Relaxed surfaces of TlPbTi2Hf4B10 (Pmn21)

Miller indices refer to the conventional cell with roughly a = 3.1 Å, b = 24.8 Å, c = 5.4 Å. A slab's termination, or an adsorbate's site, needn't be the most stable one. Unless it was free, the lattice is the bulk crystal's, which may come from another functional.

A (010) slab (20 B, 8 Hf, 2 Pb, 4 Ti and 2 Tl atoms), relaxed in r2SCAN:
36
Lattice="3.1461 0 0 0 5.4488 0 0 0 36.7397" pbc="T T F"
Pb 0 3.538 7.19
Tl 1.573 0.827 7.597
Ti 1.573 2.768 9.9
Ti 0 5.428 9.911
B 1.573 0.923 11.397
B 0 1.827 11.381
B 0 3.64 11.405
B 1.573 4.552 11.4
Hf 0 0.012 13.147
Hf 1.573 2.734 13.148
B 1.573 0.919 14.895
B 0 1.827 14.892
B 0 3.644 14.894
B 1.573 4.552 14.893
Hf 0 0.011 16.639
Hf 1.573 2.735 16.64
B 1.573 0.919 18.37
B 0 1.827 18.37
B 0 3.643 18.369
B 1.573 4.552 18.37
Hf 0 0.011 20.1
Hf 1.573 2.736 20.101
B 1.573 0.919 21.846
B 0 1.827 21.846
B 0 3.643 21.845
B 1.573 4.552 21.848
Hf 0 0.01 23.591
Hf 1.573 2.737 23.592
B 1.573 0.916 25.335
B 0 1.827 25.34
B 0 3.647 25.342
B 1.573 4.552 25.359
Ti 0 0.044 26.84
Ti 1.573 2.703 26.829
Tl 0 3.551 29.143
Pb 1.573 0.813 29.55

A (151) slab (100 B, 40 Hf, 10 Pb, 20 Ti and 10 Tl atoms), relaxed in r2SCAN with the first 73 atoms held:
180
Lattice="6.2919 0 0 1.5739 28.1972 0 0 0 28.298" pbc="T T F"
Tl 1.567 1.798 11.716
B 1.573 9.958 12.073
B 4.719 9.958 12.073
Hf 3.146 11.926 12.122
Hf 6.292 11.926 12.122
B 1.574 13.879 12.162
B 4.72 13.879 12.162
Ti 3.144 23.478 12.271
Ti 6.295 23.483 12.277
B 1.574 21.742 12.352
B 4.72 21.744 12.353
Pb 1.579 26.027 12.645
Tl 4.713 25.964 12.603
B 3.146 5.576 12.767
B 6.292 5.577 12.768
Hf 1.573 7.552 12.82
Hf 4.719 7.552 12.82
B 3.146 9.521 12.869
B 6.292 9.521 12.869
B 3.146 17.362 13.047
B 6.292 17.361 13.046
Hf 1.574 19.328 13.095
Hf 4.72 19.329 13.095
B 3.147 21.293 13.142
B 6.292 21.294 13.141
Ti 3.148 3.396 13.64
Ti 6.29 3.404 13.642
B 1.574 5.148 13.569
B 4.718 5.149 13.568
B 1.573 13.002 13.752
B 4.719 13.002 13.753
Hf 3.146 14.954 13.793
Hf 6.292 14.954 13.793
B 1.574 16.921 13.841
B 4.72 16.921 13.841
Pb 3.151 0.412 14.07
Tl 6.286 0.482 14.101
B 3.146 8.642 14.459
B 6.292 8.642 14.459
Hf 1.573 10.61 14.508
Hf 4.719 10.61 14.508
B 3.146 12.563 14.548
B 6.292 12.563 14.548
B 3.147 20.427 14.738
B 6.292 20.426 14.737
Ti 1.571 22.162 14.656
Ti 4.721 22.167 14.662
Tl 3.14 24.647 14.988
Pb 6.298 24.711 15.031
B 1.573 4.259 15.152
B 4.719 4.261 15.153
Hf 3.146 6.236 15.206
Hf 6.292 6.236 15.206
B 1.573 8.204 15.255
B 4.719 8.204 15.255
B 1.573 16.045 15.432
B 4.719 16.045 15.432
Hf 3.146 18.012 15.48
Hf 6.292 18.012 15.48
B 1.574 19.977 15.527
B 4.719 19.978 15.527
Ti 1.575 2.08 16.026
Ti 4.716 2.088 16.027
B 3.145 3.832 15.953
B 6.293 3.832 15.954
B 3.146 11.686 16.138
B 6.292 11.685 16.138
Hf 1.573 13.638 16.178
Hf 4.719 13.638 16.178
B 3.147 15.605 16.227
B 6.292 15.605 16.227
Pb 3.152 27.293 16.455
Tl 6.286 27.363 16.486
Pb 3.128 0.41 7.346
Tl 6.279 0.53 7.421
Ti 3.145 25.98 7.547
Ti 6.291 25.976 7.546
B 1.572 24.455 7.767
B 4.718 24.468 7.78
Hf 1.573 21.923 8.338
Hf 4.719 21.918 8.336
B 3.147 20.093 8.382
B 6.292 20.093 8.384
B 3.145 23.89 8.364
B 6.293 23.889 8.364
Tl 3.108 3.27 8.89
Pb 6.247 3.333 8.968
Hf 3.146 17.583 9.034
Hf 6.293 17.584 9.033
B 1.574 19.561 8.995
B 4.719 19.561 8.994
B 1.573 15.762 9.096
B 4.719 15.762 9.096
Hf 1.573 13.244 9.742
Hf 4.72 13.244 9.742
B 3.147 15.224 9.706
B 6.292 15.224 9.706
B 3.146 11.401 9.772
B 6.292 11.401 9.773
B 3.146 23.04 9.968
B 6.293 23.041 9.969
Ti 1.576 24.81 9.961
Ti 4.717 24.782 9.963
Tl 6.288 27.398 10.058
Pb 3.183 27.479 10.055
B 1.574 10.862 10.384
B 4.719 10.86 10.382
B 1.574 7.004 10.486
B 4.717 7.013 10.483
Hf 3.146 8.889 10.464
Hf 6.292 8.889 10.462
B 1.574 18.668 10.646
B 4.719 18.668 10.646
Hf 3.146 20.631 10.747
Hf 6.293 20.632 10.747
B 1.572 22.582 10.745
B 4.721 22.576 10.742
B 3.146 6.492 11.093
B 6.292 6.506 11.107
Ti 1.554 4.77 11.224
Ti 4.734 4.775 11.218
B 3.147 14.32 11.353
B 6.293 14.321 11.353
Hf 1.573 16.275 11.449
Hf 4.72 16.275 11.449
B 3.147 18.219 11.434
B 6.292 18.219 11.434
Pb 4.751 1.847 11.472
Hf 3.146 9.296 16.85
B 1.573 7.353 16.863
B 4.719 7.353 16.863
Hf 6.292 9.296 16.851
B 1.573 11.247 16.948
B 4.719 11.248 16.948
Ti 3.151 20.805 17.012
Ti 6.287 20.804 17.013
B 1.573 19.097 17.212
B 4.719 19.095 17.216
B 3.145 3.001 17.544
B 6.292 2.996 17.542
Hf 1.572 4.947 17.547
Hf 4.72 4.947 17.549
B 3.146 6.908 17.652
B 6.292 6.908 17.652
Hf 1.573 16.683 17.837
Hf 4.719 16.683 17.835
B 3.147 18.568 17.808
B 6.291 18.569 17.809
Pb 4.711 23.169 17.802
B 3.146 14.712 17.92
B 6.292 14.712 17.92
Tl 1.572 23.136 17.903
Ti 3.142 0.801 18.315
Ti 6.293 0.783 18.315
B 1.571 2.568 18.323
B 4.719 2.567 18.324
B 1.573 14.17 18.529
B 4.719 14.171 18.529
B 1.573 10.35 18.593
B 4.719 10.35 18.593
Hf 3.146 12.328 18.557
Hf 6.292 12.328 18.558
B 3.146 9.813 19.204
B 6.292 9.813 19.204
B 3.145 6.023 19.302
B 6.292 6.021 19.298
Hf 1.573 7.995 19.265
Hf 4.719 7.995 19.264
Pb 1.565 25.834 19.279
Tl 4.716 25.761 19.351
B 1.57 1.714 19.895
B 4.72 1.717 19.901
Hf 6.29 3.671 19.945
B 1.573 5.498 19.917
B 4.718 5.497 19.917
Hf 3.147 3.674 19.95
B 3.145 1.16 20.514
B 6.29 1.176 20.522
Ti 3.14 27.868 20.674
Ti 6.296 27.867 20.674

A (031) slab (60 B, 24 Hf, 6 Pb, 12 Ti and 6 Tl atoms), relaxed in r2SCAN with the first 41 atoms held:
108
Lattice="3.1461 0 0 0 29.6092 0 0 0 28.5058" pbc="T T F"
Tl 0 0.286 11.88
B 1.573 21.624 11.919
Ti 0 23.359 11.857
B 1.573 4.986 12.043
Ti 0 3.236 12.116
B 0 9.401 12.389
Hf 1.573 7.443 12.596
B 1.573 13.802 12.742
B 0 5.479 12.807
Hf 0 11.859 12.939
B 1.573 9.901 13.147
B 0 18.203 13.096
Hf 1.573 16.247 13.302
B 1.573 22.618 13.441
B 0 14.303 13.499
Hf 0 20.663 13.645
Pb 0 27.381 13.561
B 1.573 18.706 13.852
Ti 1.573 24.872 14.129
Pb 1.573 1.734 14.205
B 0 23.13 14.19
B 0 6.491 14.316
Ti 1.573 4.744 14.38
B 1.573 10.905 14.661
Hf 0 8.947 14.868
B 0 15.306 15.014
B 1.573 6.981 15.08
Hf 1.573 13.363 15.211
B 0 11.405 15.418
B 1.573 19.707 15.367
Hf 0 17.751 15.573
B 0 24.121 15.711
B 1.573 15.807 15.771
Hf 1.573 22.167 15.917
Tl 1.573 28.814 15.864
B 0 20.21 16.123
Tl 0 3.294 16.423
Ti 0 26.367 16.4
B 1.573 24.632 16.463
B 1.573 7.994 16.586
Ti 0 6.244 16.66
Ti 0 0.479 7.649
B 1.573 1.992 7.694
B 0 6.341 7.962
Hf 1.573 4.523 8.073
B 0 2.578 8.269
B 1.573 10.693 8.319
Hf 0 8.882 8.409
B 1.573 6.914 8.534
Pb 0 24.096 8.546
B 0 15.088 8.661
Hf 1.573 13.258 8.762
B 0 11.283 8.887
Hf 0 17.644 9.142
B 1.573 19.512 9.051
B 1.573 15.674 9.222
Pb 1.573 28.195 9.243
B 0 20.07 9.603
Ti 1.573 21.785 9.641
B 0 3.548 9.778
Ti 1.573 1.785 9.919
B 1.573 7.926 10.101
Hf 0 5.978 10.365
B 0 12.308 10.449
B 1.573 4.037 10.523
Hf 1.573 10.367 10.705
B 1.573 16.698 10.809
B 0 8.43 10.856
Tl 1.573 25.693 10.941
Hf 0 14.751 11.059
B 1.573 12.815 11.204
B 0 21.1 11.189
Hf 1.573 19.139 11.434
B 0 17.206 11.565
B 0 12.407 16.948
Hf 1.573 10.463 17.112
B 0 8.496 17.325
B 1.573 16.799 17.31
Hf 0 14.864 17.455
B 1.573 12.922 17.698
B 0 21.191 17.659
Hf 1.573 19.252 17.809
B 1.573 25.589 18
B 0 17.307 18.065
Hf 0 23.651 18.151
Pb 0 0.918 18.286
B 1.573 21.7 18.412
Ti 1.573 27.861 18.591
B 0 26.113 18.731
Ti 1.573 7.79 18.855
B 0 9.521 18.895
Pb 1.573 4.939 19.164
B 1.573 13.94 19.298
Hf 0 11.989 19.36
B 1.573 10.088 19.505
B 0 18.341 19.631
Hf 1.573 16.361 19.749
B 0 14.522 19.856
B 1.573 22.725 19.982
Hf 0 20.75 20.107
B 1.573 18.933 20.195
B 0 27.086 20.268
Hf 1.573 25.129 20.449
B 0 23.305 20.55
B 1.573 27.712 20.8
Tl 1.573 2.285 20.905
Ti 0 29.24 20.881
Tl 0 8.85 21.563

A (102) slab (100 B, 40 Hf, 10 Pb, 20 Ti and 10 Tl atoms), relaxed in r2SCAN with the first 72 atoms held:
180
Lattice="8.3236 0 0 0 24.6881 0 0 0 25.6411" pbc="T T F"
Tl 7.724 1.551 10.927
B 7.73 5.379 10.933
B 7.729 8.869 10.933
B 7.729 12.344 10.933
B 7.729 15.819 10.933
B 7.728 19.309 10.932
Pb 7.733 23.214 10.937
Ti 5.944 3.887 11.274
Hf 5.945 7.122 11.276
Hf 5.945 10.615 11.276
Hf 5.945 14.073 11.276
Hf 5.945 17.566 11.276
Ti 5.947 20.808 11.278
B 4.162 5.368 11.619
B 4.162 8.868 11.619
B 4.162 12.344 11.619
B 4.162 15.82 11.619
B 4.162 19.322 11.619
Pb 2.382 1.474 11.967
B 2.377 5.379 11.962
B 2.378 8.869 11.963
B 2.378 12.344 11.963
B 2.378 15.819 11.963
B 2.379 19.309 11.963
Tl 2.373 23.137 11.957
Ti 0.596 3.88 12.307
Hf 0.594 7.122 12.306
Hf 0.594 10.615 12.306
Hf 0.594 14.073 12.306
Hf 0.594 17.566 12.306
Ti 0.593 20.801 12.304
B 7.134 5.366 12.649
B 7.134 8.868 12.649
B 7.134 12.344 12.649
B 7.134 15.82 12.649
B 7.134 19.32 12.649
Tl 5.346 1.551 12.987
B 5.351 5.379 12.993
B 5.351 8.869 12.992
B 5.351 12.344 12.992
B 5.351 15.819 12.992
B 5.35 19.309 12.991
Pb 5.354 23.214 12.997
Ti 3.565 3.887 13.333
Hf 3.567 7.122 13.336
Hf 3.567 10.615 13.335
Hf 3.567 14.073 13.335
Hf 3.567 17.566 13.336
Ti 3.568 20.808 13.337
B 1.783 5.368 13.679
B 1.783 8.868 13.679
B 1.783 12.344 13.679
B 1.783 15.82 13.679
B 1.784 19.322 13.679
Pb 0.003 1.474 14.026
B 8.323 5.379 14.021
B 0 8.869 14.022
B 0 12.344 14.022
B 0 15.819 14.022
B 0 19.309 14.023
Tl 8.318 23.137 14.016
Ti 6.541 3.88 14.367
Hf 6.54 7.122 14.365
Hf 6.54 10.615 14.365
Hf 6.54 14.073 14.365
Hf 6.54 17.566 14.365
Ti 6.538 20.801 14.363
B 4.756 5.366 14.709
B 4.756 8.868 14.708
B 4.756 12.344 14.708
B 4.756 15.82 14.708
B 4.756 19.32 14.708
Pb 7.072 1.743 7.462
Tl 6.958 23.289 7.477
B 0.434 8.815 7.814
B 0.436 12.4 7.806
B 7.167 8.786 7.915
B 7.17 12.429 7.914
B 0.442 19.312 7.863
B 7.154 19.268 7.94
Hf 5.254 7.207 8.225
Hf 5.322 10.604 8.169
Hf 5.243 14.033 8.202
Hf 5.283 17.567 8.239
Ti 5.381 20.656 8.242
Ti 5.319 4.01 8.33
Tl 1.72 1.565 8.55
B 3.57 5.351 8.605
B 3.593 8.872 8.574
B 3.592 12.343 8.573
B 3.554 15.834 8.583
B 3.613 19.338 8.606
Pb 1.691 23.134 8.556
B 1.8 8.84 8.775
B 1.803 12.37 8.767
B 1.795 19.329 8.818
B 1.845 15.82 8.948
B 1.833 5.325 8.973
Ti 0.004 3.959 9.218
Hf 0.025 7.034 9.228
Hf 8.309 10.611 9.217
Hf 0.022 14.185 9.209
Hf 0.028 17.476 9.204
Ti 8.263 20.845 9.287
Pb 4.764 1.462 9.541
B 6.518 5.413 9.591
B 6.522 8.867 9.559
B 6.516 12.351 9.553
B 6.507 15.81 9.56
B 6.528 19.272 9.597
Tl 4.638 23.144 9.574
B 4.763 5.438 9.949
B 4.747 8.892 9.915
B 4.748 12.334 9.906
B 4.757 15.805 9.917
B 4.761 19.275 9.941
Ti 3.02 3.884 10.221
Hf 2.958 7.139 10.204
Hf 2.95 10.608 10.173
Hf 2.966 14.075 10.204
Hf 2.972 17.557 10.211
Ti 2.985 20.785 10.19
B 1.205 5.356 10.626
B 1.18 8.858 10.569
B 1.181 12.361 10.564
B 1.206 15.814 10.62
B 1.188 19.317 10.575
B 2.965 8.892 15.031
B 2.962 12.329 15.036
B 2.961 19.302 15.013
B 2.977 5.39 15.061
B 2.992 15.804 15.08
Tl 2.924 1.47 15.414
Hf 1.201 7.141 15.432
Hf 1.192 10.61 15.417
Hf 1.205 14.082 15.437
Hf 1.212 17.537 15.437
Ti 1.157 20.783 15.441
Pb 2.969 23.189 15.409
Ti 1.178 3.905 15.456
B 7.735 5.417 15.692
B 7.723 8.88 15.713
B 7.724 12.348 15.721
B 7.732 15.802 15.712
B 7.731 19.244 15.688
B 5.969 5.425 16.046
B 5.972 8.894 16.089
B 5.974 12.332 16.095
B 5.964 15.808 16.077
B 5.978 19.279 16.061
Ti 4.247 3.866 16.303
Hf 4.141 7.226 16.448
Hf 4.144 13.983 16.45
Hf 4.15 17.621 16.422
Ti 4.154 20.702 16.378
Hf 4.095 10.605 16.465
Pb 5.82 1.483 16.58
B 2.339 8.891 16.698
B 2.334 12.329 16.702
B 2.352 19.35 16.672
Tl 5.806 23.151 16.665
B 2.386 5.36 16.808
B 2.368 15.81 16.856
B 0.57 5.377 17.027
B 0.611 19.286 17.033
B 0.614 8.867 17.053
B 0.613 12.343 17.057
B 0.569 15.81 17.053
Ti 7.252 20.687 17.303
Ti 7.162 4.023 17.367
Hf 7.22 7.121 17.399
Hf 7.304 10.608 17.391
Hf 7.232 14.124 17.421
Hf 7.227 17.482 17.402
Pb 0.491 23.125 17.442
Tl 0.493 1.53 17.48
B 5.345 5.39 17.695
B 5.322 15.813 17.733
B 3.737 5.363 17.768
B 3.726 15.811 17.817

A (110) slab (80 B, 32 Hf, 8 Pb, 16 Ti and 8 Tl atoms), relaxed in r2SCAN with the first 52 atoms held:
144
Lattice="5.4488 0 0 0 24.8877 0 0 0 27.2629" pbc="T T F"
Hf 2.725 10.331 11.523
Tl 3.625 22.952 11.546
B 0.908 12.046 11.742
B 4.541 12.046 11.742
Pb 3.638 1.065 11.928
Hf 2.725 13.762 11.961
Ti 5.446 3.458 12.233
B 0.909 15.493 12.181
B 4.541 15.494 12.182
B 1.817 4.925 12.42
B 3.632 4.938 12.422
Hf 2.725 17.226 12.402
Hf 0 6.668 12.642
B 0.907 18.955 12.623
B 4.541 18.968 12.624
Ti 2.722 20.435 12.811
B 1.816 8.399 12.863
B 3.633 8.4 12.863
Hf 0 10.132 13.084
Pb 0.914 22.829 13.116
B 1.816 11.847 13.303
B 3.633 11.847 13.303
Tl 0.901 0.942 13.499
Hf 0 13.563 13.521
B 1.816 15.295 13.742
B 3.633 15.294 13.742
Ti 2.727 3.252 13.793
B 0.909 4.74 13.983
B 4.541 4.728 13.981
Hf 0 17.027 13.963
Hf 2.725 6.468 14.203
B 1.816 18.767 14.184
B 3.633 18.756 14.183
B 0.908 8.202 14.424
B 4.541 8.2 14.424
Ti 0.002 20.244 14.373
Hf 2.725 9.933 14.644
Tl 3.625 22.554 14.667
B 0.908 11.649 14.863
B 4.541 11.648 14.863
Pb 3.638 0.667 15.049
Hf 2.725 13.364 15.082
B 0.909 15.095 15.302
B 4.541 15.097 15.302
Ti 5.446 3.061 15.354
B 1.817 4.528 15.541
B 3.632 4.54 15.543
Hf 2.725 16.828 15.523
B 0.907 18.558 15.743
B 4.541 18.57 15.745
Hf 0 6.27 15.763
Ti 2.722 20.037 15.932
Ti 2.742 4.312 7.581
B 1.937 16.113 7.706
B 3.494 16.109 7.709
B 0.872 5.535 7.837
B 4.554 5.543 7.836
Hf 5.426 17.88 7.771
Hf 2.717 7.341 7.961
Tl 3.801 23.471 8.026
B 1.823 19.59 8.056
B 3.609 19.561 8.055
Pb 3.638 1.679 8.169
Ti 5.437 20.881 8.165
B 0.866 8.993 8.251
B 4.575 8.992 8.251
Hf 2.721 10.706 8.345
B 0.86 12.419 8.689
B 4.586 12.417 8.69
Hf 2.723 14.093 8.761
B 0.879 15.877 9.003
B 4.561 15.879 9.002
Ti 5.422 3.922 9.149
B 1.811 5.39 9.341
B 3.619 5.407 9.347
Hf 2.72 17.667 9.308
Hf 5.448 7.103 9.517
B 0.894 19.326 9.554
B 4.538 19.338 9.561
B 1.821 8.826 9.744
B 3.622 8.828 9.744
Ti 2.721 20.823 9.7
Pb 1.013 23.204 9.687
Tl 0.878 1.314 9.888
Hf 5.447 10.521 9.942
B 1.817 12.232 10.172
B 3.629 12.231 10.171
Hf 5.448 13.957 10.37
B 1.82 15.672 10.605
B 3.623 15.672 10.604
Ti 2.712 3.665 10.674
Hf 5.445 17.401 10.844
B 4.53 5.14 10.883
B 0.909 5.15 10.883
Hf 2.719 6.891 11.114
B 1.809 19.164 11.095
B 3.633 19.154 11.094
B 0.911 8.613 11.313
B 4.535 8.609 11.313
Ti 5.444 20.636 11.278
B 1.812 8.013 15.981
B 3.638 8.016 15.981
Hf 0 9.733 16.19
B 1.815 11.452 16.417
B 3.634 11.453 16.417
Hf 0 13.16 16.609
Pb 0.923 22.377 16.567
Ti 2.744 2.886 16.85
B 1.815 14.883 16.87
B 3.631 14.882 16.871
Tl 0.956 0.499 17.024
B 0.911 4.38 17.102
B 4.548 4.377 17.102
Hf 5.444 16.568 17.121
Hf 2.725 6.1 17.345
B 1.811 18.324 17.285
B 3.622 18.313 17.287
B 0.902 7.832 17.549
B 4.548 7.834 17.55
Ti 5.436 19.789 17.461
Hf 2.726 9.544 17.81
B 0.9 11.237 17.974
B 4.548 11.237 17.975
Hf 2.723 12.993 18.199
B 0.88 14.598 18.39
B 4.565 14.599 18.39
Tl 3.71 22.053 18.362
Ti 0.004 2.844 18.524
B 1.831 4.192 18.581
B 3.624 4.196 18.579
Hf 2.718 16.377 18.648
B 0.889 18.078 18.767
B 4.527 18.072 18.764
Hf 0.002 5.965 18.916
B 1.85 7.621 19.042
B 3.6 7.623 19.045
Ti 2.696 19.464 19.034
Hf 0.003 9.316 19.359
B 1.846 11.126 19.486
B 3.602 11.123 19.486
Hf 0 12.683 19.682
Pb 2.728 2.145 19.781
Tl 0.984 22.944 19.907
Pb 5.397 19.677 20.504

A (141) slab (100 B, 40 Hf, 10 Pb, 20 Ti and 10 Tl atoms), relaxed in r2SCAN with the first 62 atoms held:
180
Lattice="6.2919 0 0 0.0007 26.9865 0 0 0 27.5289" pbc="T T F"
Hf 1.574 21.571 11.595
Hf 4.72 21.571 11.595
Pb 1.578 3.915 11.746
B 0.001 19.608 11.721
B 3.147 19.607 11.721
Tl 4.713 3.987 11.771
B 0.001 11.782 12.237
B 3.147 11.781 12.238
Hf 1.574 9.816 12.363
Hf 4.72 9.817 12.363
B 0.001 7.843 12.484
B 3.146 7.845 12.485
B 1.574 19.239 12.551
B 4.72 19.239 12.551
Hf 0.001 17.276 12.677
Hf 3.147 17.276 12.677
B 1.574 15.327 12.81
B 4.72 15.327 12.81
Ti 1.576 24.537 12.906
Ti 4.718 24.531 12.9
Tl 6.286 0.05 13.011
Pb 3.151 0.117 13.048
B 0.001 22.811 13.135
B 3.147 22.809 13.134
B 1.573 7.488 13.32
B 4.72 7.488 13.321
Ti 0.002 5.749 13.547
Ti 3.144 5.757 13.547
B 0.001 14.96 13.641
B 3.147 14.96 13.641
Hf 1.574 13.012 13.773
Hf 4.72 13.012 13.773
B 0.001 11.047 13.898
B 3.146 11.047 13.898
B 1.573 22.433 13.96
B 4.72 22.432 13.961
Hf 0.001 20.471 14.088
Hf 3.147 20.471 14.088
Pb 0.005 2.815 14.239
B 1.574 18.507 14.213
B 4.72 18.507 14.214
Tl 3.14 2.887 14.263
B 1.574 10.681 14.73
B 4.72 10.681 14.73
Hf 0.001 8.716 14.855
Hf 3.147 8.716 14.855
B 1.573 6.745 14.978
B 4.72 6.743 14.977
B 0.001 18.139 15.044
B 3.147 18.139 15.044
Hf 1.574 16.175 15.17
Hf 4.72 16.175 15.17
B 0 14.227 15.302
B 3.146 14.227 15.302
Ti 0.003 23.437 15.398
Ti 3.144 23.431 15.393
Tl 4.713 25.936 15.504
Pb 1.579 26.003 15.54
B 1.574 21.709 15.627
B 4.72 21.711 15.628
B 3.147 6.388 15.813
B 6.291 6.388 15.812
Pb 6.274 2.167 7.511
Tl 3.13 2.306 7.576
Hf 3.18 19.504 7.734
Hf 6.258 19.505 7.732
B 4.718 21.319 7.685
B 0.001 9.782 7.855
B 1.573 17.697 7.927
B 4.72 17.674 7.963
Ti 1.568 26.619 7.979
Ti 4.709 26.611 7.965
B 3.139 25.129 8.33
B 6.289 25.139 8.341
B 1.482 9.57 8.406
B 4.812 9.569 8.405
Pb 3.106 5.298 8.523
Ti 3.148 8.074 8.629
B 3.148 17.21 8.603
B 6.29 17.209 8.604
Ti 0.005 7.83 8.779
Hf 1.573 15.217 8.787
Hf 4.719 15.225 8.805
B 1.572 24.594 8.948
Tl 6.245 4.863 9.02
B 0 13.418 9.02
B 3.147 13.407 9.019
Hf 3.174 22.633 9.029
Hf 6.262 22.631 9.027
B 4.714 24.63 8.987
B 1.573 20.7 9.249
B 4.719 20.677 9.277
B 1.575 12.944 9.69
B 4.718 12.943 9.692
Hf 3.147 10.946 9.778
Hf 0.001 10.964 9.853
B 1.567 8.957 10.044
B 4.728 8.956 10.043
B 0.012 20.329 10.075
B 3.135 20.328 10.076
Hf 1.573 18.395 10.224
Hf 4.719 18.392 10.246
Tl 1.565 1.277 10.332
B 0.001 16.431 10.302
B 3.145 16.431 10.303
Pb 4.738 1.325 10.354
Ti 0.002 25.628 10.487
Ti 3.136 25.649 10.487
B 1.572 23.897 10.633
B 4.718 23.888 10.632
B 3.146 8.603 10.846
B 0.001 8.585 10.887
Ti 1.6 6.821 11.025
Ti 4.691 6.828 11.02
B 1.574 16.054 11.128
B 4.719 16.057 11.131
Hf 0 14.117 11.323
Hf 3.147 14.12 11.323
B 1.58 12.159 11.396
B 4.714 12.159 11.397
B 0.002 23.508 11.445
B 3.143 23.512 11.448
Ti 4.723 4.632 16.074
Ti 1.565 4.651 16.073
Hf 0 11.901 16.215
Hf 3.146 11.901 16.213
B 1.58 13.861 16.15
B 4.713 13.861 16.15
B 1.573 9.969 16.402
B 4.719 9.97 16.407
B 0.001 21.334 16.423
B 3.147 21.341 16.435
Hf 1.575 19.368 16.513
Hf 4.72 19.368 16.513
B 0.001 17.427 16.69
B 3.147 17.417 16.719
Tl 1.579 1.649 17.043
Pb 4.757 1.597 17.053
B 3.147 9.599 17.234
B 6.29 9.598 17.233
Hf 1.573 7.639 17.293
Hf 4.718 7.635 17.306
B 3.157 5.705 17.461
B 6.278 5.712 17.463
B 1.581 17.066 17.538
B 4.713 17.066 17.537
Hf 0.001 15.048 17.703
B 1.577 13.078 17.837
B 4.715 13.076 17.84
Hf 3.147 15.079 17.761
Ti 1.574 22.316 17.825
Ti 4.722 22.319 17.825
B 0.001 20.63 18.125
B 3.147 20.625 18.153
B 4.717 5.343 18.291
B 1.572 5.397 18.25
Pb 0.011 24.742 18.337
Ti 0.063 3.697 18.543
B 0.001 12.596 18.511
B 3.146 12.612 18.514
Ti 3.072 3.685 18.574
Hf 1.572 10.814 18.735
Hf 4.72 10.819 18.75
Tl 3.166 24.868 18.675
B 1.58 20.179 18.781
B 4.714 20.176 18.781
B 0.001 8.846 18.944
B 3.142 8.846 18.945
Hf 3.148 18.297 19.03
Hf 0.001 18.385 19.021
B 1.487 16.402 19.181
B 4.807 16.403 19.181
B 1.57 8.392 19.59
B 4.717 8.362 19.612
B 0.001 16.172 19.736
Pb 3.18 0.867 19.795
B 1.567 4.687 19.83
Hf 0.028 6.561 19.796
Hf 3.11 6.562 19.799
Tl 0.04 0.439 19.979
